Relaxed structures from a DFT study of Ta at the coincidence interface of Mo(110) with N-terminated WC-type TaN(0001)

They can include metastable forms and reference structures, such as a clean host or a free molecule. Learned potentials proposed many of the starting structures, and made any amorphous part.

A periodic cell (Mo88N56Ta43), relaxed in r2SCAN with the first 43 atoms held:
187
Lattice="0 7.7175 0 -13.6428 0 0 0.6107 1.8029 22.695" pbc="T T T"
Ta -2.503 2.002 19.205
Ta -5.38 2.527 19.199
Ta -0.578 4.255 19.222
Ta -3.467 4.739 19.202
Ta -6.343 5.292 19.223
Ta -1.54 6.986 19.209
Ta -4.421 7.488 19.194
Ta -7.311 8.058 19.226
Ta 0.396 9.234 19.241
Ta -8.296 3.112 19.259
Ta -11.268 3.704 19.316
Ta -9.288 5.874 19.284
Ta -12.262 6.477 19.276
Ta -10.272 8.638 19.3
N -6.949 1.996 20.497
N -7.91 4.771 20.52
N -5.987 6.945 20.514
N -8.869 7.511 20.513
N -9.873 2.564 20.58
N -13.005 3.226 20.629
N -2.207 3.646 20.614
N -5.044 4.138 20.58
N -0.305 5.943 20.621
N -3.147 6.373 20.606
N -12.034 8.201 20.637
N -1.248 8.647 20.626
N -4.09 9.1 20.596
N -10.993 5.407 20.696
Mo -2.553 1.939 22.058
Mo -5.4 2.187 22.071
Mo -0.736 4.326 22.074
Mo -3.5 4.634 22.053
Mo -12.505 6.724 22.143
Mo -1.613 6.983 22.061
Mo -4.436 7.294 22.051
Mo 0.211 9.377 22.099
Mo -10.798 1.793 22.237
Mo -8.129 2.03 22.219
Mo -9.119 4.539 22.16
Mo -6.352 4.677 22.176
Mo -9.86 7.12 22.222
Mo -7.203 7.239 22.205
Mo -11.783 4.179 22.285
Mo -2.377 1.413 1.63
Mo -7.857 1.493 1.62
Mo -5.095 1.493 1.605
Mo -3.274 4.02 1.607
Mo -6.01 4.069 1.602
Mo -1.462 6.518 1.64
Mo -6.92 6.642 1.621
Mo -4.186 6.621 1.598
Mo -11.499 3.939 1.744
Mo -0.559 3.919 1.676
Mo -8.785 4.036 1.652
Mo -12.419 6.479 1.733
Mo -9.682 6.589 1.732
Mo -13.324 1.325 1.756
Mo -10.593 1.404 1.757
Mo -9.66 2.715 3.927
Mo -1.497 2.748 3.911
Mo -6.935 2.771 3.867
Mo -4.211 2.776 3.853
Mo -13.321 5.292 3.941
Mo -10.572 5.281 3.942
Mo -7.839 5.323 3.884
Mo -2.399 5.33 3.882
Mo -5.114 5.351 3.86
Mo -8.747 7.875 3.916
Mo -6.026 7.927 3.86
Mo -3.303 7.909 3.87
Mo -0.586 7.874 3.928
Mo -12.414 2.714 3.962
Mo -11.491 7.853 3.964
Mo -10.585 1.434 6.144
Mo -7.843 1.442 6.104
Mo -5.121 1.468 6.071
Mo -2.394 1.487 6.104
Mo -8.751 4.008 6.125
Mo -6.036 4.037 6.06
Mo -3.298 4.065 6.095
Mo -9.665 6.577 6.132
Mo -6.933 6.595 6.086
Mo -4.209 6.626 6.092
Mo -1.498 6.637 6.144
Mo -13.325 1.467 6.168
Mo -11.497 4.014 6.158
Mo -0.588 4.054 6.155
Mo -12.411 6.595 6.164
Mo -4.181 2.855 8.24
Mo -9.67 2.647 8.341
Mo -6.956 2.686 8.33
Mo -7.869 5.242 8.332
Mo -5.125 5.349 8.291
Mo -8.778 7.798 8.319
Mo -6.048 7.881 8.316
Mo -12.367 2.713 8.411
Mo -1.472 2.85 8.401
Mo -10.558 5.225 8.37
Mo -13.289 5.336 8.416
Mo -2.393 5.455 8.379
Mo -11.464 7.821 8.387
Mo -3.318 8.034 8.361
Mo -0.56 7.952 8.412
Mo -10.265 1.023 10.642
Mo -13.164 1.43 10.634
Mo -2.398 1.79 10.592
Ta -5.368 2.439 10.633
Mo -8.347 3.228 10.642
Mo -11.23 3.748 10.642
Mo -0.475 4.113 10.623
Mo -3.37 4.577 10.619
Mo -6.358 5.342 10.628
Mo -9.314 6.007 10.643
Mo -12.2 6.452 10.639
Mo -1.452 6.798 10.62
Mo -4.381 7.254 10.63
Mo -7.337 8.101 10.644
N -4.099 1.371 12.018
N -2.116 3.573 12.034
N -5.094 4.146 12.026
N -3.09 6.318 12.035
N -7.044 2.039 12.055
N -9.954 2.624 12.07
N -12.846 3.106 12.066
N -8.037 4.826 12.067
N -10.916 5.37 12.07
N -0.173 5.827 12.062
N -6.079 6.96 12.054
N -9.001 7.592 12.077
N -11.881 8.102 12.067
N -1.147 8.552 12.051
Ta -2.477 1.952 13.44
Ta -3.456 4.707 13.443
Ta -4.429 7.476 13.446
Ta -13.192 1.448 13.47
Ta -5.407 2.53 13.462
Ta -8.335 3.134 13.475
Ta -11.249 3.683 13.484
Ta -0.523 4.186 13.461
Ta -6.387 5.306 13.458
Ta -9.308 5.897 13.483
Ta -12.22 6.426 13.478
Ta -1.496 6.926 13.454
Ta -7.363 8.084 13.468
Ta -10.279 8.653 13.485
N -4.1 1.426 14.884
N -7.036 2.007 14.912
N -9.956 2.578 14.935
N -12.868 3.111 14.921
N -2.151 3.634 14.886
N -5.08 4.194 14.891
N -8.009 4.774 14.92
N -10.928 5.33 14.936
N -0.198 5.856 14.91
N -3.126 6.386 14.883
N -6.058 6.956 14.896
N -8.984 7.536 14.93
N -11.898 8.081 14.93
N -1.175 8.604 14.896
Ta -2.48 1.992 16.324
Ta -5.405 2.541 16.329
Ta -0.532 4.212 16.346
Ta -3.455 4.743 16.322
Ta -6.382 5.303 16.34
Ta -1.506 6.96 16.334
Ta -4.429 7.498 16.321
Ta -13.201 1.464 16.36
Ta -8.333 3.113 16.368
Ta -11.254 3.675 16.391
Ta -9.308 5.874 16.381
Ta -12.227 6.429 16.377
Ta -7.357 8.066 16.351
Ta -10.282 8.635 16.387
N -4.099 1.434 17.748
N -7.022 2 17.767
N -9.959 2.571 17.827
N -12.884 3.14 17.807
N -2.162 3.654 17.761
N -5.072 4.191 17.755
N -8.001 4.764 17.789
N -10.939 5.333 17.838
N -0.215 5.886 17.788
N -3.13 6.399 17.751
N -6.043 6.95 17.756
N -8.982 7.523 17.803
N -11.913 8.099 17.819
N -1.189 8.629 17.771

A periodic cell (Mo88N56Ta43), relaxed in r2SCAN with the first 43 atoms held:
187
Lattice="0 7.7175 0 -13.6428 0 0 0.6107 1.8029 22.695" pbc="T T T"
Ta -2.503 2.002 19.205
Ta -5.38 2.527 19.199
Ta -0.578 4.255 19.222
Ta -3.467 4.739 19.202
Ta -6.343 5.292 19.223
Ta -1.54 6.986 19.209
Ta -4.421 7.488 19.194
Ta -7.311 8.058 19.226
Ta 0.396 9.234 19.241
Ta -8.296 3.112 19.259
Ta -11.268 3.704 19.316
Ta -9.288 5.874 19.284
Ta -12.262 6.477 19.276
Ta -10.272 8.638 19.3
N -6.949 1.996 20.497
N -7.91 4.771 20.52
N -5.987 6.945 20.514
N -8.869 7.511 20.513
N -9.873 2.564 20.58
N -13.005 3.226 20.629
N -2.207 3.646 20.614
N -5.044 4.138 20.58
N -0.305 5.943 20.621
N -3.147 6.373 20.606
N -12.034 8.201 20.637
N -1.248 8.647 20.626
N -4.09 9.1 20.596
N -10.993 5.407 20.696
Mo -2.553 1.939 22.058
Mo -5.4 2.187 22.071
Mo -0.736 4.326 22.074
Mo -3.5 4.634 22.053
Mo -12.505 6.724 22.143
Mo -1.613 6.983 22.061
Mo -4.436 7.294 22.051
Mo 0.211 9.377 22.099
Mo -10.798 1.793 22.237
Mo -8.129 2.03 22.219
Mo -9.119 4.539 22.16
Mo -6.352 4.677 22.176
Mo -9.86 7.12 22.222
Mo -7.203 7.239 22.205
Mo -11.783 4.179 22.285
Mo -2.371 1.397 1.627
Mo -7.852 1.481 1.621
Mo -5.09 1.48 1.605
Mo -3.27 4.005 1.605
Mo -6.006 4.056 1.603
Mo -1.455 6.501 1.638
Mo -6.916 6.63 1.623
Mo -4.182 6.606 1.599
Mo -11.492 3.924 1.744
Mo -0.555 3.903 1.678
Mo -8.781 4.024 1.654
Mo -12.414 6.465 1.732
Mo -9.676 6.575 1.732
Mo -13.318 1.311 1.754
Mo -10.588 1.389 1.759
Mo -9.648 2.685 3.932
Mo -6.928 2.739 3.871
Mo -4.203 2.742 3.855
Mo -1.489 2.719 3.907
Mo -13.311 5.263 3.939
Mo -10.564 5.254 3.946
Mo -7.832 5.29 3.887
Mo -5.109 5.319 3.857
Mo -2.393 5.298 3.881
Mo -8.739 7.844 3.92
Mo -0.579 7.847 3.929
Mo -6.021 7.895 3.859
Mo -3.298 7.876 3.864
Mo -12.403 2.685 3.961
Mo -11.48 7.826 3.961
Mo -7.827 1.392 6.117
Mo -5.114 1.421 6.069
Mo -2.382 1.447 6.11
Mo -8.741 3.96 6.129
Mo -6.023 3.982 6.063
Mo -3.295 4.016 6.092
Mo -0.578 4.012 6.146
Mo -9.655 6.531 6.137
Mo -6.922 6.545 6.091
Mo -4.207 6.578 6.08
Mo -1.488 6.591 6.124
Mo -13.307 1.426 6.164
Mo -10.572 1.39 6.151
Mo -11.482 3.972 6.159
Mo -12.402 6.553 6.17
Mo -9.643 2.59 8.349
Mo -6.941 2.606 8.347
Mo -4.206 2.758 8.272
Mo -7.847 5.166 8.323
Mo -5.124 5.261 8.3
Mo -8.75 7.731 8.331
Mo -6.038 7.779 8.344
Mo -3.296 7.948 8.309
Mo -12.358 2.676 8.409
Mo -1.481 2.8 8.375
Mo -10.533 5.175 8.379
Mo -13.273 5.312 8.389
Mo -2.389 5.392 8.354
Mo -11.442 7.783 8.395
Mo -0.553 7.919 8.407
Mo -10.269 1.032 10.64
Mo -13.174 1.403 10.623
Mo -2.453 1.756 10.595
Mo -5.355 2.557 10.631
Mo -8.344 3.257 10.642
Mo -11.23 3.762 10.632
Ta -0.522 4.122 10.634
Mo -3.439 4.609 10.629
Mo -6.363 5.394 10.642
Mo -9.303 6.024 10.639
Mo -12.186 6.466 10.634
Mo -1.479 6.816 10.608
Mo -4.376 7.405 10.632
Mo -7.356 8.191 10.648
N -4.119 1.41 12.014
N -2.134 3.601 12.037
N -5.12 4.211 12.036
N -3.127 6.345 12.018
N -1.159 8.567 12.044
N -7.07 2.079 12.063
N -9.956 2.642 12.067
N -12.868 3.119 12.073
N -8.034 4.853 12.067
N -10.916 5.386 12.065
N -0.192 5.827 12.06
N -6.097 7.012 12.053
N -8.993 7.613 12.069
N -11.883 8.109 12.069
Ta -2.489 1.976 13.441
Ta -3.465 4.732 13.446
Ta -4.442 7.504 13.446
Ta -13.2 1.46 13.468
Ta -5.421 2.562 13.45
Ta -8.343 3.158 13.475
Ta -11.257 3.695 13.481
Ta -0.533 4.2 13.478
Ta -6.398 5.339 13.461
Ta -9.315 5.917 13.481
Ta -12.229 6.438 13.476
Ta -1.507 6.943 13.452
Ta -7.371 8.111 13.469
Ta -10.286 8.669 13.483
N -4.111 1.447 14.882
N -7.04 2.029 14.91
N -9.963 2.591 14.935
N -12.872 3.12 14.924
N -2.161 3.648 14.891
N -5.088 4.212 14.89
N -8.016 4.792 14.922
N -10.933 5.342 14.934
N -0.205 5.871 14.912
N -3.134 6.404 14.882
N -6.064 6.978 14.899
N -8.991 7.552 14.93
N -11.903 8.091 14.927
N -1.183 8.616 14.893
Ta -2.486 2.002 16.325
Ta -5.41 2.554 16.327
Ta -0.536 4.221 16.349
Ta -3.46 4.755 16.323
Ta -6.386 5.316 16.341
Ta -1.511 6.97 16.333
Ta -4.434 7.511 16.321
Ta 0.438 1.472 16.359
Ta -8.337 3.125 16.368
Ta -11.258 3.684 16.39
Ta -9.312 5.885 16.38
Ta -12.231 6.438 16.376
Ta -7.362 8.079 16.351
Ta -10.286 8.645 16.386
N -4.101 1.44 17.748
N -7.025 2.007 17.768
N -9.961 2.577 17.828
N -12.886 3.144 17.807
N -2.165 3.659 17.762
N -5.074 4.198 17.756
N -8.004 4.771 17.789
N -10.942 5.338 17.838
N -0.218 5.892 17.788
N -3.132 6.405 17.751
N -6.045 6.957 17.757
N -8.985 7.529 17.803
N -11.915 8.103 17.819
N -1.192 8.634 17.771

A periodic cell (Mo88N56Ta43), relaxed in r2SCAN with the first 43 atoms held:
187
Lattice="0 7.7175 0 -13.6428 0 0 0.6107 1.8029 22.695" pbc="T T T"
Ta -2.503 2.002 19.205
Ta -5.38 2.527 19.199
Ta -0.578 4.255 19.222
Ta -3.467 4.739 19.202
Ta -6.343 5.292 19.223
Ta -1.54 6.986 19.209
Ta -4.421 7.488 19.194
Ta -7.311 8.058 19.226
Ta 0.396 9.234 19.241
Ta -8.296 3.112 19.259
Ta -11.268 3.704 19.316
Ta -9.288 5.874 19.284
Ta -12.262 6.477 19.276
Ta -10.272 8.638 19.3
N -6.949 1.996 20.497
N -7.91 4.771 20.52
N -5.987 6.945 20.514
N -8.869 7.511 20.513
N -9.873 2.564 20.58
N -13.005 3.226 20.629
N -2.207 3.646 20.614
N -5.044 4.138 20.58
N -0.305 5.943 20.621
N -3.147 6.373 20.606
N -12.034 8.201 20.637
N -1.248 8.647 20.626
N -4.09 9.1 20.596
N -10.993 5.407 20.696
Mo -2.553 1.939 22.058
Mo -5.4 2.187 22.071
Mo -0.736 4.326 22.074
Mo -3.5 4.634 22.053
Mo -12.505 6.724 22.143
Mo -1.613 6.983 22.061
Mo -4.436 7.294 22.051
Mo 0.211 9.377 22.099
Mo -10.798 1.793 22.237
Mo -8.129 2.03 22.219
Mo -9.119 4.539 22.16
Mo -6.352 4.677 22.176
Mo -9.86 7.12 22.222
Mo -7.203 7.239 22.205
Mo -11.783 4.179 22.285
Mo -2.37 1.396 1.628
Mo -7.852 1.479 1.62
Mo -5.09 1.478 1.607
Mo -3.27 4.004 1.605
Mo -6.006 4.055 1.603
Mo -1.455 6.5 1.638
Mo -6.916 6.629 1.623
Mo -4.181 6.605 1.598
Mo -11.493 3.922 1.743
Mo -0.554 3.902 1.678
Mo -8.781 4.022 1.653
Mo -12.413 6.463 1.733
Mo -9.677 6.574 1.734
Mo -13.317 1.308 1.754
Mo -10.588 1.387 1.759
Mo -9.648 2.683 3.93
Mo -6.927 2.736 3.87
Mo -4.204 2.741 3.852
Mo -1.491 2.717 3.903
Mo -13.311 5.26 3.939
Mo -10.562 5.251 3.944
Mo -7.829 5.287 3.886
Mo -5.108 5.317 3.859
Mo -2.392 5.296 3.883
Mo -8.739 7.842 3.921
Mo -0.578 7.845 3.926
Mo -6.018 7.892 3.859
Mo -3.297 7.874 3.866
Mo -12.404 2.684 3.966
Mo -11.482 7.822 3.965
Mo -7.825 1.387 6.118
Mo -5.113 1.418 6.067
Mo -2.386 1.445 6.098
Mo -8.74 3.953 6.128
Mo -6.021 3.978 6.064
Mo -3.29 4.013 6.095
Mo -9.651 6.524 6.135
Mo -6.921 6.54 6.091
Mo -4.205 6.574 6.085
Mo -1.486 6.591 6.128
Mo -13.315 1.428 6.164
Mo -10.572 1.382 6.158
Mo -11.482 3.968 6.159
Mo -0.577 4.016 6.161
Mo -12.399 6.555 6.16
Mo -9.642 2.591 8.347
Mo -6.936 2.605 8.347
Mo -4.196 2.754 8.271
Mo -7.844 5.16 8.321
Mo -5.122 5.257 8.303
Mo -8.739 7.731 8.333
Mo -6.031 7.78 8.348
Mo -3.293 7.954 8.313
Mo -12.358 2.675 8.41
Mo -1.478 2.804 8.391
Mo -10.535 5.171 8.37
Mo -13.286 5.287 8.398
Mo -2.395 5.396 8.369
Mo -11.441 7.786 8.377
Mo -0.553 7.913 8.398
Mo -10.247 1.051 10.634
Mo -13.194 1.431 10.627
Mo -2.442 1.793 10.606
Mo -5.35 2.566 10.629
Mo -8.34 3.253 10.642
Mo -11.254 3.736 10.635
Mo -0.505 4.074 10.614
Mo -3.421 4.568 10.629
Mo -6.365 5.4 10.639
Mo -9.302 6.033 10.632
Ta -12.231 6.466 10.649
Mo -1.48 6.812 10.609
Mo -4.367 7.395 10.631
Mo -7.352 8.197 10.646
N -4.118 1.406 12.009
N -2.139 3.589 12.033
N -5.115 4.216 12.035
N -3.125 6.334 12.021
N -1.168 8.567 12.044
N -7.068 2.081 12.063
N -9.955 2.647 12.07
N -12.858 3.111 12.067
N -8.035 4.852 12.066
N -10.931 5.386 12.079
N -0.182 5.84 12.064
N -6.096 7.013 12.053
N -8.991 7.619 12.066
N -11.893 8.101 12.076
Ta -2.488 1.972 13.443
Ta -5.42 2.562 13.448
Ta -3.465 4.732 13.445
Ta -4.442 7.502 13.444
Ta -13.2 1.459 13.47
Ta -8.343 3.16 13.475
Ta -11.256 3.697 13.482
Ta -0.534 4.199 13.461
Ta -6.398 5.339 13.459
Ta -9.316 5.915 13.479
Ta -12.228 6.437 13.495
Ta -1.509 6.939 13.452
Ta -7.37 8.112 13.467
Ta -10.287 8.669 13.483
N -4.111 1.446 14.881
N -7.039 2.029 14.909
N -9.963 2.591 14.935
N -12.876 3.121 14.919
N -2.158 3.647 14.887
N -5.089 4.211 14.89
N -8.016 4.793 14.921
N -10.931 5.339 14.94
N -0.21 5.866 14.912
N -3.135 6.403 14.882
N -6.063 6.978 14.898
N -8.99 7.552 14.928
N -11.903 8.095 14.934
N -1.183 8.615 14.894
Ta -2.486 2.001 16.324
Ta -5.41 2.554 16.326
Ta -0.537 4.22 16.346
Ta -3.46 4.754 16.322
Ta -6.386 5.316 16.34
Ta -1.512 6.969 16.334
Ta -4.434 7.511 16.32
Ta 0.437 1.472 16.36
Ta -8.337 3.124 16.367
Ta -11.258 3.683 16.391
Ta -9.312 5.885 16.38
Ta -12.232 6.437 16.38
Ta -7.362 8.079 16.35
Ta -10.286 8.645 16.386
N -4.101 1.44 17.748
N -7.024 2.007 17.767
N -9.961 2.577 17.828
N -12.886 3.144 17.807
N -2.165 3.659 17.761
N -5.074 4.197 17.755
N -8.004 4.77 17.789
N -10.941 5.338 17.839
N -0.219 5.891 17.788
N -3.133 6.405 17.751
N -6.045 6.957 17.757
N -8.985 7.529 17.803
N -11.915 8.104 17.819
N -1.192 8.634 17.771

A periodic cell (Mo88N56Ta43), relaxed in r2SCAN with the first 43 atoms held:
187
Lattice="0 7.7175 0 -13.6428 0 0 0.6107 1.8029 22.695" pbc="T T T"
Ta -2.503 2.002 19.205
Ta -5.38 2.527 19.199
Ta -0.578 4.255 19.222
Ta -3.467 4.739 19.202
Ta -6.343 5.292 19.223
Ta -1.54 6.986 19.209
Ta -4.421 7.488 19.194
Ta -7.311 8.058 19.226
Ta 0.396 9.234 19.241
Ta -8.296 3.112 19.259
Ta -11.268 3.704 19.316
Ta -9.288 5.874 19.284
Ta -12.262 6.477 19.276
Ta -10.272 8.638 19.3
N -6.949 1.996 20.497
N -7.91 4.771 20.52
N -5.987 6.945 20.514
N -8.869 7.511 20.513
N -9.873 2.564 20.58
N -13.005 3.226 20.629
N -2.207 3.646 20.614
N -5.044 4.138 20.58
N -0.305 5.943 20.621
N -3.147 6.373 20.606
N -12.034 8.201 20.637
N -1.248 8.647 20.626
N -4.09 9.1 20.596
N -10.993 5.407 20.696
Mo -2.553 1.939 22.058
Mo -5.4 2.187 22.071
Mo -0.736 4.326 22.074
Mo -3.5 4.634 22.053
Mo -12.505 6.724 22.143
Mo -1.613 6.983 22.061
Mo -4.436 7.294 22.051
Mo 0.211 9.377 22.099
Mo -10.798 1.793 22.237
Mo -8.129 2.03 22.219
Mo -9.119 4.539 22.16
Mo -6.352 4.677 22.176
Mo -9.86 7.12 22.222
Mo -7.203 7.239 22.205
Mo -11.783 4.179 22.285
Mo -2.373 1.399 1.629
Mo -7.854 1.483 1.621
Mo -5.091 1.482 1.608
Mo -8.784 4.025 1.65
Mo -3.271 4.009 1.604
Mo -6.008 4.057 1.606
Mo -1.456 6.504 1.637
Mo -6.918 6.632 1.623
Mo -4.183 6.608 1.598
Mo -11.495 3.926 1.744
Mo -0.556 3.905 1.677
Mo -12.415 6.467 1.732
Mo -9.677 6.578 1.734
Mo -13.319 1.313 1.754
Mo -10.59 1.392 1.757
Mo -9.652 2.692 3.931
Mo -6.934 2.748 3.867
Mo -4.206 2.745 3.857
Mo -1.491 2.725 3.905
Mo -13.314 5.269 3.937
Mo -10.567 5.26 3.944
Mo -7.833 5.3 3.889
Mo -5.107 5.322 3.856
Mo -2.395 5.302 3.881
Mo -8.745 7.854 3.917
Mo -6.021 7.9 3.855
Mo -3.295 7.878 3.864
Mo -0.581 7.851 3.926
Mo -12.408 2.692 3.962
Mo -11.486 7.831 3.964
Mo -10.582 1.407 6.148
Mo -7.832 1.399 6.117
Mo -5.111 1.436 6.056
Mo -2.384 1.451 6.1
Mo -8.751 3.971 6.128
Mo -6.025 3.987 6.062
Mo -3.287 4.021 6.093
Mo -9.664 6.544 6.134
Mo -6.933 6.542 6.076
Mo -4.208 6.583 6.086
Mo -1.483 6.595 6.128
Mo -13.315 1.437 6.165
Mo -11.492 3.985 6.159
Mo -0.582 4.022 6.154
Mo -12.407 6.569 6.166
Mo -9.66 2.612 8.348
Mo -4.196 2.758 8.273
Mo -7.86 5.19 8.323
Mo -5.109 5.23 8.304
Mo -8.786 7.756 8.327
Ta -6.028 7.796 8.349
Mo -3.266 7.957 8.317
Mo -12.366 2.689 8.414
Mo -6.96 2.658 8.351
Mo -1.471 2.819 8.397
Mo -10.556 5.193 8.376
Mo -13.28 5.31 8.416
Mo -2.386 5.402 8.37
Mo -11.453 7.794 8.396
Mo -0.558 7.928 8.412
Mo -10.273 1.033 10.644
Mo -13.165 1.424 10.633
Mo -2.434 1.798 10.608
Mo -5.351 2.556 10.628
Mo -11.239 3.745 10.643
Mo -0.488 4.105 10.621
Mo -3.407 4.577 10.631
Mo -6.356 5.393 10.64
Mo -9.306 6.006 10.648
Mo -12.205 6.45 10.64
Mo -1.454 6.796 10.613
Mo -4.371 7.375 10.64
Mo -8.343 3.243 10.651
Mo -7.376 8.171 10.675
N -4.116 1.4 12.008
N -2.131 3.584 12.031
N -5.108 4.207 12.034
N -3.111 6.335 12.021
N -1.157 8.563 12.044
N -7.067 2.073 12.064
N -9.957 2.638 12.073
N -12.854 3.108 12.067
N -8.032 4.845 12.07
N -10.918 5.376 12.07
N -0.181 5.831 12.06
N -6.093 7.007 12.057
N -9.002 7.604 12.072
N -11.886 8.104 12.07
Ta -2.485 1.968 13.441
Ta -5.417 2.556 13.449
Ta -3.461 4.727 13.445
Ta -4.437 7.499 13.447
Ta -13.199 1.455 13.469
Ta -8.341 3.153 13.479
Ta -11.255 3.692 13.484
Ta -0.529 4.194 13.46
Ta -6.394 5.333 13.462
Ta -9.313 5.91 13.485
Ta -12.226 6.433 13.478
Ta -1.504 6.937 13.451
Ta -7.368 8.105 13.475
Ta -10.285 8.664 13.486
N -4.109 1.443 14.881
N -7.037 2.025 14.912
N -9.961 2.587 14.937
N -12.873 3.118 14.921
N -2.156 3.645 14.886
N -5.085 4.207 14.89
N -8.014 4.788 14.924
N -10.932 5.338 14.937
N -0.204 5.864 14.908
N -3.131 6.4 14.882
N -6.061 6.974 14.901
N -8.989 7.547 14.932
N -11.903 8.088 14.93
N -1.18 8.612 14.895
Ta -2.484 1.999 16.324
Ta -5.408 2.551 16.327
Ta -0.535 4.218 16.345
Ta -3.458 4.752 16.322
Ta -6.384 5.313 16.342
Ta -1.509 6.967 16.333
Ta -4.432 7.508 16.321
Ta 0.439 1.469 16.359
Ta -8.336 3.122 16.369
Ta -11.258 3.681 16.391
Ta -9.311 5.882 16.382
Ta -12.231 6.435 16.376
Ta -7.36 8.076 16.353
Ta -10.285 8.642 16.387
N -4.1 1.439 17.748
N -7.023 2.005 17.768
N -9.961 2.575 17.828
N -12.886 3.143 17.807
N -2.164 3.658 17.761
N -5.073 4.196 17.755
N -8.003 4.769 17.79
N -10.941 5.337 17.839
N -0.218 5.89 17.787
N -3.131 6.403 17.751
N -6.044 6.955 17.757
N -8.984 7.527 17.804
N -11.915 8.102 17.819
N -1.191 8.633 17.771
